Relaxed structures from a DFT study of an N vacancy near the interface of Si4O5N2 on Si(001)

They can include metastable forms and reference structures, such as a clean host or a free molecule. Learned potentials proposed many of the starting structures, and made any amorphous part.

A periodic cell (H6N21O54Si154, net moment 1 μB), relaxed in r2SCAN:
235
Lattice="11.5491 0 0 0 11.5491 0 -0.5436 -0.5228 28.8671" pbc="T T T"
O 10.9 7.258 0.182
O 0.375 11.33 0.286
O 3.28 11.296 0.31
Si 10.279 11.397 0.475
Si 2.189 3.505 0.64
Si 9.27 3.807 0.594
O 5.095 5.979 0.589
Si 4.923 11.208 0.606
Si 4.542 7.499 0.651
Si 5.177 3.228 0.814
Si 9.452 7.421 1.015
Si 2.245 7.563 1.016
Si 1.824 11.324 1.111
Si 9.545 1.757 1.817
O 5.536 8.035 1.828
Si 5.436 5.192 2.029
Si 1.776 5.49 2.008
Si 9.532 9.563 1.951
Si 5.467 1.412 2.133
Si 1.822 1.796 2.235
Si 9.34 5.492 2.241
Si 5.513 9.629 2.272
Si 1.797 9.402 2.377
Si 7.563 1.703 3.262
Si 11.338 1.842 3.414
Si 11.383 5.538 3.418
Si 7.351 5.589 3.417
Si 7.594 9.638 3.381
Si 3.623 5.537 3.504
Si 11.317 9.447 3.51
Si 3.683 1.703 3.631
Si 3.671 9.55 3.734
Si 7.476 3.639 4.735
Si 7.472 7.599 4.701
Si 7.563 -0.079 4.815
Si 11.337 7.486 4.804
Si 11.348 11.438 4.786
Si 3.682 3.67 4.919
Si 11.362 3.693 4.86
Si 3.681 7.498 4.871
Si 3.628 11.431 5.053
Si 9.387 7.53 6.128
Si 9.458 -0.105 6.189
Si 1.728 3.683 6.241
Si 5.628 3.673 6.222
Si 9.397 3.702 6.163
Si 1.718 7.533 6.183
Si 5.622 7.557 6.189
Si 5.644 11.428 6.226
Si 1.654 11.435 6.256
Si 9.404 5.637 7.542
Si 1.698 9.477 7.536
Si 9.426 9.482 7.501
Si 1.711 1.784 7.617
Si 5.615 1.772 7.601
Si 9.439 1.797 7.57
Si 1.731 5.635 7.583
Si 5.639 5.63 7.563
Si 5.606 9.487 7.556
Si 3.668 1.775 8.926
Si 3.686 5.651 8.924
Si 11.338 5.654 8.932
Si 3.64 9.515 8.874
Si 7.53 9.504 8.914
Si 11.338 9.502 8.891
Si 7.528 1.776 8.953
Si 11.349 1.793 8.96
Si 7.528 5.647 8.963
Si -0.188 -0.15 10.307
Si 3.655 -0.142 10.285
Si 7.521 -0.143 10.328
Si -0.192 3.715 10.294
Si 3.672 3.7 10.273
Si 7.522 3.699 10.293
Si -0.189 7.623 10.273
Si 3.66 7.622 10.261
Si 7.53 7.607 10.294
Si 1.746 3.696 11.639
Si 5.593 3.722 11.638
Si 9.438 3.665 11.645
Si 1.738 7.618 11.644
Si 5.583 7.696 11.625
Si 1.753 -0.142 11.676
Si 5.561 -0.125 11.667
Si 9.455 -0.134 11.695
Si 9.46 7.65 11.65
Si 1.728 5.651 12.935
Si 5.537 5.732 12.864
Si 9.485 5.651 12.851
Si 1.709 1.779 13.048
Si 5.566 1.797 13.021
Si 9.456 1.771 13.086
Si 1.824 9.514 13.089
Si 9.449 9.539 13.117
Si 5.616 9.571 13.128
Si 7.525 5.824 14.056
Si -0.21 5.507 14.262
Si 3.659 5.741 14.278
Si 7.486 1.747 14.399
Si 3.643 1.839 14.389
Si -0.12 9.482 14.412
Si -0.178 1.717 14.499
Si 3.73 9.514 14.566
Si 7.539 9.695 14.555
Si 7.383 3.884 15.283
Si -0.104 7.44 15.541
Si 3.542 3.841 15.644
Si 7.515 7.609 15.605
Si 3.756 -0.011 15.832
Si -0.23 3.671 15.834
Si -0.142 -0.237 15.905
Si 3.733 7.502 15.891
Si 7.591 0.064 16.135
Si 5.56 4.43 16.595
Si 9.142 4.041 16.734
Si 9.497 7.259 16.782
Si 5.775 6.744 16.926
Si 1.689 6.9 16.95
Si 1.823 0.193 17.125
Si 1.723 4.398 17.073
H 1.741 1.683 17.167
Si 5.526 0.224 17.41
N 9.358 5.604 17.364
Si 9.68 0.009 17.542
O 8.44 3.147 17.95
N 5.678 1.709 18.334
O 1.355 7.804 18.284
N 9.718 7.777 18.449
O 5.124 10.518 18.434
O 10.392 1.167 18.51
O 6.263 6.868 18.49
O 2.028 3.711 18.551
O 9.286 10.368 18.585
Si 7.175 2.611 18.761
Si 9.714 6.126 18.933
O 11.136 5.532 19.445
Si 1.995 -0.158 19.491
Si 9.219 9.02 19.491
O 3.367 8.702 19.615
O 6.227 3.644 19.667
Si 1.769 8.354 19.741
Si 4.168 10.144 19.717
O 7.895 1.614 19.822
Si 5.099 2.439 19.867
Si 7.078 6.987 19.884
Si 10.984 1.345 20.035
N 1.183 1.451 20.029
Si 1.97 3.05 20.038
N 7.622 8.629 20.045
N 8.498 5.943 20.099
N 1.104 9.946 20.104
N 3.56 2.645 20.601
O 1.343 7.094 20.746
Si 0.431 5.698 20.828
O 10.207 9.09 20.831
O 10.604 0.047 20.903
O 10.336 2.571 20.89
H 6.087 6.701 20.924
O 5.213 9.852 20.943
O 1.315 4.295 20.952
O 7.563 11.015 21.144
Si 7.265 1.026 21.2
N 5.616 1.456 21.227
Si 6.81 9.614 21.182
Si -0.196 10.2 21.203
Si 9.008 5.601 21.698
H 3.248 0.294 21.806
Si 4.053 1.517 21.924
N 10.731 5.833 22.037
O 8.657 4.093 22.149
Si 9.397 2.664 22.234
O 8.184 1.607 22.387
O 8.048 6.572 22.563
O 7.073 9.065 22.682
O 0.428 10.361 22.701
O 5.563 7.15 23.42
Si 7.126 7.613 23.36
O 3.969 1.883 23.515
O 10.276 2.45 23.567
Si 10.927 6.092 23.734
H 1.214 4.647 23.756
O 10.764 7.672 24.098
Si 0.965 10.846 24.174
O 2.491 -0.133 24.279
N 0.832 5.395 24.32
O 3.188 7.994 24.345
H 7.048 4.266 24.401
O 9.618 5.447 24.47
O 0.062 0.522 24.709
Si 4.649 7.39 24.73
Si 3.576 0.958 24.83
N 7.787 7.634 24.936
Si 10.473 1.637 24.952
N 0.85 9.428 25.122
N 7.08 4.873 25.208
Si 8.366 5.995 25.348
O 4.891 0.187 25.383
Si 10.877 8.699 25.352
O 9.758 9.858 25.421
O 9.163 0.867 25.526
O 4.537 5.944 25.483
Si 2.162 8.439 25.543
N 5.345 8.546 25.806
O 3.031 1.909 26.027
O 10.906 2.744 26.03
Si 1.325 5.487 25.974
Si 7.029 8.757 26.022
N 7.245 10.482 26.005
Si 5.712 5.072 26.217
O 1.775 7.019 26.227
Si 8.868 10.973 26.211
O 2.443 4.394 26.396
Si 5.903 -0.149 26.626
O 2.931 9.328 26.64
O 10.854 7.878 26.741
N 5.08 3.59 26.8
Si 3.384 3.205 26.98
N -0.012 5.212 27.028
N 8.859 6.095 26.968
Si 4.426 9.045 27.158
O 6.463 1.226 27.277
Si -0.425 3.581 27.384
Si 10.445 6.469 27.446
O 6.285 5.957 27.464
O 7.424 8.325 27.546
O 9.209 11.006 27.805
Si 6.069 2.674 27.926
N 5.069 10.485 27.861
Si 7.612 6.747 27.964
O 0.704 2.771 28.195
O 4.348 7.836 28.209
O 9.9 3.606 28.405
O 7.436 3.36 28.452
H 1.186 7.294 28.529
N 3.175 2.897 28.699

A periodic cell (H6N21O54Si154, net moment 1 μB), relaxed in r2SCAN:
235
Lattice="11.5491 0 0 0 11.5491 0 -0.5436 -0.5228 28.8671" pbc="T T T"
O 10.948 7.283 0.186
O 0.404 11.333 0.31
O 3.311 11.312 0.326
Si 10.312 11.401 0.526
Si 2.203 3.544 0.631
Si 9.327 3.83 0.557
O 5.151 6.015 0.585
Si 4.953 11.246 0.635
Si 4.573 7.525 0.654
Si 5.206 3.274 0.826
Si 9.499 7.432 1.024
Si 2.275 7.577 1.011
Si 1.855 11.338 1.126
Si 9.566 1.78 1.812
O 5.553 8.057 1.843
Si 5.474 5.228 2.031
Si 1.794 5.51 2.006
Si 9.558 9.565 1.973
Si 5.485 1.451 2.138
Si 1.839 1.821 2.221
Si 9.394 5.493 2.228
Si 5.535 9.649 2.288
Si 1.82 9.408 2.379
Si 7.582 1.712 3.258
Si 11.356 1.85 3.406
Si 11.412 5.544 3.426
Si 7.393 5.592 3.403
Si 7.614 9.637 3.387
Si 3.646 5.547 3.496
Si 11.343 9.442 3.518
Si 3.691 1.717 3.627
Si 3.688 9.552 3.74
Si 7.483 3.64 4.724
Si 7.489 7.594 4.696
Si 7.568 -0.078 4.807
Si 11.35 7.484 4.81
Si 11.356 11.439 4.777
Si 3.687 3.678 4.911
Si 11.372 3.691 4.856
Si 3.687 7.497 4.871
Si 3.628 11.437 5.045
Si 9.399 3.691 6.146
Si 9.394 7.519 6.126
Si 1.734 3.671 6.234
Si 5.631 3.663 6.209
Si 1.723 7.521 6.186
Si 5.63 7.541 6.179
Si 1.655 11.425 6.248
Si 5.644 11.416 6.213
Si 9.46 11.43 6.174
Si 9.423 1.78 7.543
Si 5.632 5.615 7.55
Si 9.397 5.616 7.526
Si 1.685 9.465 7.529
Si 5.597 9.471 7.544
Si 9.419 9.469 7.492
Si 1.701 1.769 7.606
Si 5.604 1.757 7.584
Si 1.723 5.615 7.575
Si 3.656 1.744 8.911
Si 7.516 1.752 8.929
Si 11.322 1.763 8.926
Si 3.676 5.621 8.909
Si 7.519 5.62 8.944
Si 11.323 5.616 8.914
Si 3.624 9.488 8.863
Si 7.518 9.483 8.901
Si 11.323 9.478 8.887
Si 3.627 7.586 10.243
Si 11.329 7.578 10.249
Si 3.627 -0.174 10.276
Si 7.498 -0.162 10.308
Si 11.325 -0.164 10.289
Si 3.655 3.666 10.252
Si 7.501 3.67 10.268
Si 11.323 3.667 10.265
Si 7.51 7.576 10.271
Si 5.539 -0.158 11.647
Si 1.713 3.623 11.589
Si 9.408 3.631 11.622
Si 5.575 3.681 11.613
Si 1.694 7.544 11.621
Si 5.556 7.65 11.589
Si 9.434 7.601 11.633
Si 1.709 -0.167 11.655
Si 9.419 -0.155 11.685
Si 9.433 5.605 12.843
Si 5.497 5.689 12.83
Si 1.65 5.548 12.889
Si 1.709 1.747 13.048
Si 5.543 1.76 13.007
Si 1.727 9.464 13.024
Si 9.415 1.753 13.077
Si 5.592 9.519 13.08
Si 9.41 9.496 13.081
Si 7.466 5.779 14.046
Si 3.584 5.632 14.192
Si 11.279 5.429 14.255
Si 7.444 1.727 14.402
Si 3.647 1.812 14.416
Si -0.189 9.43 14.406
Si 3.644 9.482 14.42
Si -0.201 1.718 14.463
Si 7.514 9.621 14.521
Si 7.265 3.869 15.297
Si -0.222 7.367 15.525
Si 3.531 7.469 15.647
Si 7.435 7.546 15.606
Si 3.519 3.826 15.698
Si -0.151 -0.229 15.837
Si 3.74 -0.127 15.768
Si 11.216 3.619 15.873
Si 7.606 -0.025 16.081
Si 5.503 6.795 16.628
Si 8.97 3.841 16.794
Si 5.514 4.475 16.756
Si 9.394 7.072 16.785
Si 1.602 6.936 16.913
Si 1.817 0.212 17.037
H 1.798 1.712 17.005
Si 1.649 4.421 17.064
Si 5.538 -0.114 17.312
Si 9.705 -0.027 17.478
N 9.218 5.416 17.454
O 8.164 2.743 17.813
O 1.429 7.968 18.202
O 5.288 10.035 18.187
O 5.877 3.939 18.299
N 5.5 1.279 18.412
N 9.761 7.633 18.403
O 10.238 1.152 18.521
O 9.553 10.244 18.472
Si 6.725 2.585 18.592
O 2.002 3.81 18.557
Si 9.695 6.019 18.959
O 6.104 7.583 18.969
Si 5.128 8.884 19.328
Si 2.081 0.128 19.372
Si 9.579 8.954 19.442
O 11.139 5.488 19.473
O 3.612 8.377 19.534
Si 4.32 1.246 19.743
Si 1.987 8.39 19.662
N 1.064 1.589 19.926
Si 10.897 1.325 20.017
Si 1.936 3.135 20.036
O 7.169 2.366 20.125
Si 7.263 7.21 20.128
N 1.549 10.078 20.082
N 8.5 5.961 20.166
N 8.093 8.726 20.249
N 3.494 2.618 20.598
O 1.432 7.137 20.643
O 10.738 8.995 20.627
O 5.625 9.495 20.749
O 10.77 -0.057 20.839
Si 0.478 5.776 20.814
O 7.561 -0.23 20.874
O 10.043 2.403 20.897
O 1.34 4.368 20.992
Si 0.168 10.217 21.125
Si 6.878 1.207 21.236
H 6.351 6.888 21.217
Si 7.172 9.79 21.19
N 5.192 0.961 21.289
Si 9.068 5.673 21.77
H 2.716 0.639 22.049
N 10.794 5.92 22.042
Si 3.806 1.634 22.054
O 8.664 4.183 22.232
Si 9.159 2.647 22.259
O 7.797 1.758 22.461
O 8.21 6.748 22.632
O 7.383 9.342 22.744
O 0.679 10.376 22.659
O 5.71 7.45 23.405
Si 7.298 7.848 23.39
O 10.082 2.366 23.545
O 3.976 2.028 23.627
H 1.355 4.814 23.708
Si 10.999 6.181 23.739
O 10.823 7.762 24.095
Si 1.061 10.896 24.168
N 0.9 5.479 24.319
O 3.27 8.091 24.349
O 2.566 -0.068 24.387
H 7.127 4.368 24.36
O 9.699 5.536 24.49
O 0.08 0.556 24.596
Si 4.751 7.518 24.71
Si 3.629 1.043 24.918
Si 10.494 1.653 24.93
N 7.881 7.747 24.99
N 0.911 9.493 25.134
N 7.153 4.949 25.186
O 4.962 0.284 25.431
O 4.643 6.025 25.376
Si 8.43 6.079 25.352
Si 10.939 8.765 25.369
Si 2.231 8.508 25.549
O 9.822 9.922 25.459
O 9.243 0.917 25.645
O 11.023 2.803 25.928
N 5.41 8.618 25.853
Si 1.383 5.558 25.975
O 3.066 1.964 26.122
Si 7.088 8.828 26.089
N 7.299 10.547 26.055
Si 5.77 5.142 26.177
O 1.845 7.086 26.231
Si 8.925 11.011 26.274
O 2.514 4.481 26.398
Si 5.962 -0.08 26.676
O 10.913 7.918 26.744
O 2.986 9.395 26.657
N 5.128 3.671 26.798
Si 3.432 3.292 27.014
N 0.033 5.255 27.009
N 8.904 6.146 26.978
Si 4.473 9.106 27.19
O 6.524 1.297 27.323
Si -0.375 3.608 27.319
O 6.322 6.033 27.43
Si 10.494 6.511 27.448
O 7.475 8.377 27.607
Si 6.102 2.753 27.939
N 5.117 10.543 27.897
O 9.234 10.997 27.865
Si 7.654 6.784 27.978
O 0.748 2.817 28.162
O 4.379 7.888 28.23
O 9.911 3.563 28.296
O 7.45 3.458 28.484
H 1.224 7.31 28.521
N 3.206 2.979 28.723

A periodic cell (H6N21O54Si154, charge -3), relaxed in r2SCAN:
235
Lattice="11.5491 0 0 0 11.5491 0 -0.5436 -0.5228 28.8671" pbc="T T T"
O 10.894 7.284 0.156
O 0.395 11.332 0.271
O 3.287 11.315 0.305
Si 9.289 3.824 0.544
Si 10.304 11.395 0.535
Si 2.171 3.561 0.644
O 5.128 6.026 0.578
Si 4.555 7.539 0.638
Si 4.931 11.259 0.624
Si 5.166 3.282 0.826
Si 9.456 7.449 1.012
Si 2.263 7.587 1.023
Si 1.835 11.348 1.115
Si 9.556 1.779 1.803
O 5.569 8.087 1.786
Si 5.461 5.233 2.025
Si 1.784 5.52 2.02
Si 9.556 9.572 1.986
Si 5.478 1.456 2.124
Si 1.826 1.829 2.217
Si 9.379 5.499 2.207
Si 5.544 9.668 2.272
Si 1.819 9.425 2.386
Si 7.579 1.723 3.244
Si 11.349 1.851 3.403
Si 7.387 5.596 3.399
Si 11.395 5.559 3.42
Si 7.617 9.643 3.395
Si 3.646 5.559 3.499
Si 11.346 9.448 3.531
Si 3.691 1.726 3.617
Si 3.703 9.563 3.732
Si 7.487 3.647 4.733
Si 7.508 7.598 4.711
Si 7.592 -0.064 4.815
Si 11.359 7.49 4.828
Si 11.374 11.446 4.794
Si 3.699 3.685 4.913
Si 11.377 3.7 4.851
Si 3.703 7.512 4.881
Si 3.657 11.447 5.047
Si 9.414 7.528 6.149
Si 9.484 -0.11 6.196
Si 1.745 3.684 6.234
Si 5.645 3.681 6.223
Si 9.414 3.699 6.157
Si 1.743 7.533 6.198
Si 5.651 7.554 6.192
Si 5.671 11.428 6.228
Si 1.685 11.426 6.259
Si 9.44 5.623 7.538
Si 1.727 9.47 7.547
Si 9.456 9.478 7.509
Si 1.739 1.781 7.61
Si 5.639 1.772 7.597
Si 9.468 1.796 7.566
Si 1.755 5.623 7.58
Si 5.657 5.627 7.561
Si 5.635 9.483 7.559
Si 3.693 1.754 8.927
Si 7.556 1.766 8.946
Si 3.708 5.636 8.925
Si 11.368 5.626 8.932
Si 3.667 9.49 8.89
Si 7.562 9.496 8.922
Si 11.368 9.487 8.911
Si 11.378 1.779 8.959
Si 7.559 5.632 8.952
Si -0.16 -0.155 10.322
Si 3.678 -0.165 10.299
Si 7.552 -0.149 10.332
Si -0.144 3.694 10.305
Si 3.705 3.68 10.27
Si 7.562 3.685 10.288
Si -0.16 7.586 10.277
Si 3.678 7.589 10.278
Si 7.569 7.585 10.293
Si 9.478 3.636 11.645
Si 1.795 3.659 11.649
Si 5.63 3.696 11.62
Si 5.618 7.657 11.609
Si 1.777 -0.164 11.695
Si 5.593 -0.152 11.664
Si 9.484 -0.139 11.707
Si 1.755 7.558 11.658
Si 9.498 7.61 11.657
Si 9.524 5.608 12.87
Si 5.573 5.697 12.854
Si 5.608 1.776 13.003
Si 1.761 5.592 12.977
Si 1.777 1.761 13.076
Si 9.506 1.76 13.114
Si 1.817 9.46 13.073
Si 5.654 9.524 13.101
Si 9.486 9.512 13.101
Si 7.549 5.755 14.063
Si -0.187 5.417 14.312
Si 3.715 5.7 14.298
Si 7.51 1.739 14.393
Si 3.724 1.839 14.417
Si -0.111 9.447 14.438
Si -0.106 1.712 14.531
Si 3.74 9.461 14.496
Si 7.584 9.624 14.527
Si 7.334 3.857 15.335
Si -0.115 7.381 15.54
Si 7.559 7.537 15.595
Si 3.811 -0.092 15.75
Si 3.597 3.832 15.716
Si -0.053 -0.242 15.913
Si 3.76 7.502 15.868
Si 7.665 -0.007 16.047
Si -0.243 3.605 15.957
Si 9.03 3.814 16.847
Si 5.577 4.461 16.789
Si 9.505 7.055 16.794
Si 1.705 6.911 16.91
Si 5.809 6.807 16.951
Si 1.946 0.158 17.127
Si 1.762 4.477 17.102
Si 5.612 -0.102 17.275
H 1.877 1.64 17.288
Si 9.707 -0.028 17.457
N 9.308 5.402 17.46
O 8.159 2.787 17.888
O 5.476 9.968 18.075
O 5.864 3.921 18.342
O 1.398 7.756 18.296
N 5.501 1.264 18.415
N 9.806 7.616 18.424
O 9.486 10.218 18.402
O 10.1 1.161 18.492
O 6.364 7.03 18.498
Si 6.714 2.572 18.639
O 2.249 4.155 18.634
Si 9.743 6 18.981
Si 2.699 10.982 19.233
Si 4.486 9.54 19.34
Si 9.5 8.959 19.405
O 11.171 5.474 19.53
O 3.641 8.12 19.522
Si 4.248 1.27 19.722
Si 2.001 8.195 19.73
N 0.697 2.262 19.756
Si 10.842 1.503 19.944
Si 7.214 7.093 19.882
Si 1.877 3.331 20.024
N 8.506 5.911 20.141
N 7.933 8.676 20.064
N 1.619 9.857 20.14
O 7.074 2.35 20.189
N 3.393 2.602 20.569
O 10.603 9.113 20.629
O 11.024 0.055 20.667
O 5.451 9.531 20.657
O 7.448 -0.273 20.848
O 1.35 7.149 20.812
O 9.737 2.242 20.925
Si 0.445 5.772 20.905
H 6.201 6.886 20.917
Si 7.017 9.726 21.039
Si 0.193 10.242 21.038
O 1.478 4.543 21.133
N 5.077 0.942 21.291
Si 6.76 1.156 21.26
Si 8.976 5.613 21.757
H 2.574 0.653 22.035
Si 3.676 1.634 22.014
N 10.695 5.875 22.068
Si 8.976 2.584 22.291
O 8.533 4.144 22.263
O 7.611 1.701 22.54
O 8.063 6.675 22.584
O 7.252 9.261 22.596
O 0.622 10.376 22.619
Si 7.183 7.808 23.31
O 5.596 7.412 23.366
O 3.864 2.032 23.597
O 9.921 2.345 23.582
H 1.368 4.944 23.651
Si 10.912 6.161 23.743
O 10.728 7.747 24.088
Si 0.991 10.893 24.118
H 7.049 4.383 24.345
N 0.823 5.473 24.32
O 3.187 8.085 24.33
O 2.491 -0.073 24.388
O 9.616 5.522 24.497
O 0 0.545 24.559
Si 4.669 7.514 24.686
Si 3.553 1.053 24.89
Si 10.428 1.645 24.932
N 7.785 7.754 24.92
N 0.839 9.489 25.1
N 7.076 4.96 25.174
Si 8.345 6.097 25.325
Si 10.872 8.761 25.346
O 4.897 0.299 25.401
O 4.568 6.035 25.384
Si 2.156 8.511 25.533
O 9.749 9.912 25.453
O 9.214 0.912 25.715
N 5.334 8.636 25.808
O 11.01 2.788 25.914
Si 1.324 5.559 25.965
Si 7.014 8.839 26.031
N 7.24 10.56 26.024
O 3.009 1.97 26.11
Si 5.704 5.152 26.175
O 1.793 7.087 26.227
Si 8.869 10.995 26.294
O 2.458 4.487 26.395
Si 5.9 -0.066 26.643
O 2.918 9.403 26.633
O 10.869 7.921 26.725
N 5.072 3.679 26.79
N 8.836 6.18 26.947
Si 3.379 3.294 27.009
N -0.033 5.257 26.984
Si 4.409 9.119 27.162
O 6.467 1.308 27.291
Si -0.42 3.604 27.304
O 6.268 6.046 27.419
Si 10.432 6.515 27.421
O 7.404 8.393 27.551
Si 6.049 2.757 27.934
N 5.063 10.552 27.864
O 9.176 10.935 27.882
Si 7.598 6.813 27.961
O 0.705 2.85 28.173
O 9.841 3.547 28.242
O 4.323 7.89 28.19
O 7.403 3.455 28.472
H 1.191 7.318 28.539
N 3.166 2.983 28.714

A periodic cell (H6N21O54Si154, net moment 1 μB), relaxed in r2SCAN:
235
Lattice="11.5491 0 0 0 11.5491 0 -0.5436 -0.5228 28.8671" pbc="T T T"
O 10.926 7.295 0.167
O 0.401 11.347 0.303
O 3.309 11.323 0.323
Si 10.307 11.413 0.51
Si 2.2 3.558 0.631
Si 9.313 3.842 0.56
O 5.158 6.03 0.586
Si 4.952 11.257 0.624
Si 4.576 7.539 0.65
Si 5.205 3.289 0.817
Si 9.48 7.446 1.007
Si 2.277 7.59 1.012
Si 1.852 11.351 1.121
Si 9.567 1.79 1.809
O 5.56 8.076 1.835
Si 5.478 5.24 2.031
Si 1.796 5.523 2.01
Si 9.558 9.576 1.966
Si 5.491 1.464 2.129
Si 1.842 1.832 2.22
Si 9.387 5.511 2.225
Si 5.541 9.666 2.284
Si 1.824 9.423 2.379
Si 7.588 1.723 3.26
Si 11.36 1.861 3.406
Si 7.396 5.605 3.412
Si 11.411 5.558 3.424
Si 7.621 9.653 3.39
Si 3.652 5.561 3.497
Si 11.345 9.455 3.515
Si 3.7 1.729 3.623
Si 3.695 9.568 3.738
Si 7.499 3.651 4.731
Si 7.502 7.61 4.702
Si 7.585 -0.063 4.816
Si 11.36 7.497 4.81
Si 11.367 11.451 4.78
Si 3.702 3.689 4.911
Si 11.384 3.703 4.856
Si 3.701 7.513 4.87
Si 3.644 11.452 5.047
Si 9.411 7.534 6.133
Si 9.48 -0.102 6.189
Si 1.75 3.684 6.234
Si 5.646 3.675 6.214
Si 9.418 3.702 6.158
Si 1.739 7.535 6.185
Si 5.643 7.557 6.183
Si 5.66 11.43 6.22
Si 1.671 -0.111 6.252
Si 9.421 5.631 7.536
Si 1.709 9.477 7.534
Si 9.445 9.482 7.505
Si 1.726 1.784 7.612
Si 5.629 1.77 7.594
Si 9.457 1.797 7.568
Si 1.747 5.63 7.575
Si 5.652 5.629 7.552
Si 5.619 9.484 7.551
Si 3.682 1.756 8.921
Si 7.54 1.766 8.944
Si 3.7 5.636 8.913
Si 7.539 5.634 8.948
Si 11.355 5.633 8.922
Si 3.648 9.498 8.87
Si 7.542 9.495 8.909
Si 11.355 9.489 8.901
Si 11.366 1.784 8.957
Si -0.177 -0.156 10.311
Si 3.659 -0.165 10.284
Si 7.528 -0.154 10.32
Si -0.172 3.701 10.294
Si 3.687 3.682 10.259
Si 7.53 3.688 10.278
Si -0.179 7.589 10.267
Si 3.658 7.597 10.254
Si 7.537 7.587 10.28
Si 1.774 3.666 11.634
Si 5.602 3.695 11.624
Si 9.444 3.651 11.625
Si 1.737 7.56 11.648
Si 9.466 7.61 11.636
Si 5.586 7.663 11.604
Si 1.76 -0.166 11.686
Si 5.567 -0.155 11.659
Si 9.458 -0.146 11.689
Si 5.537 5.702 12.847
Si 9.482 5.618 12.856
Si 5.568 1.768 13.008
Si 1.744 5.593 12.964
Si 1.745 1.763 13.058
Si 9.45 1.769 13.069
Si 1.794 9.461 13.072
Si 5.619 9.525 13.104
Si 9.454 9.502 13.08
Si 7.512 5.769 14.05
Si -0.217 5.433 14.271
Si 3.685 5.695 14.299
Si 7.477 1.735 14.383
Si 3.677 1.83 14.424
Si -0.149 9.429 14.413
Si -0.173 1.726 14.46
Si 3.707 9.452 14.506
Si 7.559 9.621 14.514
Si 7.289 3.862 15.305
Si -0.125 7.368 15.536
Si 7.529 7.543 15.594
Si 3.567 3.832 15.727
Si -0.152 -0.222 15.827
Si 3.764 -0.105 15.774
Si 11.246 3.614 15.883
Si 3.739 7.488 15.878
Si 7.633 -0.014 16.047
Si 8.99 3.826 16.805
Si 5.558 4.457 16.796
Si 9.485 7.058 16.775
Si 1.687 6.936 16.949
Si 1.815 0.234 17.015
H 1.787 1.731 16.989
Si 5.787 6.809 16.967
Si 1.684 4.415 17.087
Si 5.584 -0.08 17.278
N 9.274 5.405 17.436
Si 9.685 -0.032 17.461
O 8.158 2.746 17.82
O 1.414 7.963 18.222
O 5.36 10.064 18.168
O 5.885 3.917 18.341
N 5.521 1.255 18.431
N 9.808 7.618 18.401
O 9.518 10.226 18.432
O 10.171 1.146 18.525
O 6.331 6.995 18.514
Si 6.729 2.563 18.628
O 2.027 3.772 18.565
Si 9.726 5.998 18.954
Si 1.864 0.159 19.355
Si 9.467 8.934 19.401
O 11.174 5.469 19.46
O 3.455 8.764 19.605
Si 4.567 9.965 19.615
Si 1.847 8.487 19.686
Si 4.347 1.018 19.77
N 0.946 1.618 19.93
Si 7.188 7.075 19.895
Si 10.786 1.376 20.028
Si 1.924 3.101 20.044
N 7.903 8.66 20.04
O 7.207 2.33 20.144
N 8.516 5.917 20.135
N 1.277 10.146 20.052
N 3.446 2.458 20.584
O 1.365 7.198 20.664
O 10.502 9.057 20.699
O 7.555 -0.286 20.805
Si 0.477 5.775 20.818
O 5.532 9.541 20.84
O 10.6 0.035 20.911
O 9.995 2.509 20.879
H 6.195 6.851 20.944
O 1.381 4.383 20.987
Si 7.121 9.731 21.101
Si 6.922 1.157 21.244
Si -0.045 10.274 21.163
N 5.247 0.959 21.351
Si 9.031 5.652 21.746
N 10.768 5.892 22.03
H 2.816 0.463 22.055
Si 3.812 1.56 22.06
Si 9.142 2.667 22.273
O 8.597 4.184 22.269
O 7.85 1.687 22.468
O 8.13 6.715 22.572
O 7.432 9.297 22.643
O 0.556 10.409 22.669
Si 7.275 7.839 23.341
O 5.678 7.484 23.367
O 10.097 2.394 23.54
O 3.905 2.018 23.621
H 1.324 4.803 23.708
Si 10.974 6.177 23.721
O 10.798 7.761 24.069
Si 1.009 10.905 24.172
H 7.095 4.394 24.326
N 0.877 5.482 24.31
O 3.244 8.105 24.332
O 2.52 -0.076 24.392
O 9.67 5.542 24.471
O 0.057 0.574 24.632
Si 4.729 7.533 24.68
Si 3.584 1.038 24.919
Si 10.468 1.674 24.934
N 7.856 7.752 24.948
N 0.882 9.491 25.122
N 7.13 4.953 25.167
O 4.627 6.038 25.346
Si 8.403 6.086 25.329
Si 10.91 8.763 25.346
O 4.926 0.283 25.42
O 9.798 9.928 25.44
Si 2.209 8.516 25.537
O 9.209 0.93 25.628
N 5.389 8.627 25.831
O 10.985 2.818 25.944
Si 1.365 5.565 25.964
N 7.279 10.556 26.033
O 3.041 1.964 26.129
Si 7.069 8.834 26.055
Si 5.748 5.153 26.155
O 1.829 7.093 26.219
Si 8.905 11.019 26.256
O 2.497 4.488 26.388
O 2.967 9.399 26.646
Si 5.939 -0.073 26.656
O 10.888 7.92 26.721
N 5.11 3.682 26.784
Si 3.416 3.3 27.007
N 0.018 5.266 27.004
N 8.881 6.152 26.956
Si 4.457 9.113 27.174
O 6.499 1.306 27.301
Si -0.388 3.623 27.328
O 6.301 6.042 27.409
Si 10.471 6.516 27.43
O 7.462 8.384 27.572
O 9.226 11.005 27.848
Si 6.091 2.764 27.921
N 5.104 10.549 27.883
Si 7.634 6.794 27.955
O 0.741 2.831 28.163
O 4.371 7.898 28.22
O 9.911 3.594 28.321
O 7.448 3.455 28.467
H 1.216 7.321 28.526
N 3.201 2.994 28.721
